Relaxed surfaces of Sr2SnO8H8 (P21/c)

Miller indices refer to the conventional cell with roughly a = 6.0 Å, b = 11.1 Å, c = 6.1 Å, beta = 113.0°. A slab's termination, or an adsorbate's site, needn't be the most stable one. Unless it was free, the lattice is the bulk crystal's, which may come from another functional.

A (100) slab (32 H, 32 O, 4 Sn and 8 Sr atoms), relaxed in r2SCAN:
76
Lattice="6.1015 0 0 0 11.0664 0 0 0 27.969" pbc="T T F"
H 4.153 7.66 7.461
H 1.102 8.939 7.461
O 4.144 7.563 8.415
O 1.093 9.036 8.415
H 2.937 6.484 8.852
H 5.988 10.116 8.852
O 2.255 5.949 9.357
O 5.306 10.651 9.357
H 1.661 1.143 9.67
H 4.712 4.391 9.67
Sr 0.051 7.19 9.773
Sr 3.102 9.41 9.773
H 5.034 2.12 10.35
H 1.983 3.413 10.35
O 1.832 0.609 10.452
O 4.883 4.924 10.452
O 5.302 1.895 11.247
O 2.251 3.638 11.247
Sn 3.027 5.592 11.186
Sn 6.078 11.008 11.186
O 3.938 7.455 11.256
O 0.887 9.144 11.256
O 1.212 6.202 11.965
O 4.263 10.397 11.965
H 4.185 7.711 12.163
H 1.134 8.889 12.163
H 1.441 6.887 12.649
H 4.492 9.713 12.649
Sr 3.039 1.434 12.672
Sr 6.089 4.099 12.672
O 0.698 0.3 13.092
O 3.748 5.233 13.092
H 5.689 8.203 13.292
H 2.639 8.396 13.292
H 0.095 0.939 13.501
H 3.146 4.594 13.501
O 1.886 8.036 13.775
O 4.937 8.564 13.775
O 4.935 2.502 14.194
O 1.885 3.031 14.194
H 0.625 6.472 14.468
H 3.676 10.127 14.468
H 1.132 2.67 14.677
H 4.183 2.863 14.677
O 0.023 5.834 14.877
O 3.073 10.766 14.877
H 5.381 1.354 15.32
H 2.33 4.179 15.32
Sr 3.783 6.967 15.297
Sr 0.732 9.632 15.297
H 2.637 2.178 15.806
H 5.687 3.356 15.806
O 5.61 0.669 16.004
O 2.559 4.864 16.004
O 2.884 1.922 16.713
O 5.934 3.611 16.713
O 1.52 7.428 16.722
O 4.57 9.171 16.722
Sn 3.795 0.059 16.783
Sn 0.744 5.474 16.783
O 4.99 6.143 17.517
O 1.939 10.457 17.517
H 1.788 7.653 17.619
H 4.839 8.946 17.619
Sr 0.669 1.657 18.196
Sr 3.72 3.877 18.196
H 5.16 6.676 18.299
H 2.11 9.924 18.299
O 4.567 0.415 18.612
O 1.516 5.118 18.612
H 3.885 0.95 19.117
H 0.834 4.583 19.117
O 2.678 2.03 19.554
O 5.729 3.503 19.554
H 2.669 2.127 20.508
H 5.72 3.406 20.508

A (010) slab (16 H, 16 O, 2 Sn and 4 Sr atoms), relaxed in r2SCAN:
38
Lattice="5.9962 0 0 -2.3714 5.6218 0 0 0 26.6544" pbc="T T F"
H 0.486 5.473 7.385
O 2.563 0.203 8.227
H 0.42 0.889 8.219
O -0.32 1.094 8.808
H -0.599 4.742 9.08
Sr 3.351 2.197 9.336
H 1.461 4.784 9.483
O -1.15 4.238 9.764
O 2.02 4.353 10.162
Sn -0.014 0.055 10.542
O 1.565 1.35 10.994
O 4.672 1.469 11.293
H 2.094 0.929 11.69
Sr 0.188 3.455 11.91
H 4.136 1.006 11.997
O -1.993 4.868 12.412
H 3.283 4.293 12.73
O 3.227 0.215 13.103
H 2.725 2.446 13.194
H 1.539 5.257 13.46
O 2.041 3.026 13.551
H 4.469 1.482 13.925
O -0.808 2.057 14.242
Sr 1.373 0.644 14.744
H 2.95 3.817 14.657
H 0.908 3.739 14.964
O 3.487 4.28 15.361
O 0.38 4.161 15.661
Sn -1.2 2.866 16.112
O 3.206 1.542 16.492
O 0.036 1.428 16.891
H 2.647 1.973 17.172
Sr 2.166 5.008 17.319
H 0.587 1.931 17.575
O -1.506 3.905 17.847
O 1.377 3.014 18.427
H -0.766 3.7 18.436
H 1.672 2.662 19.27
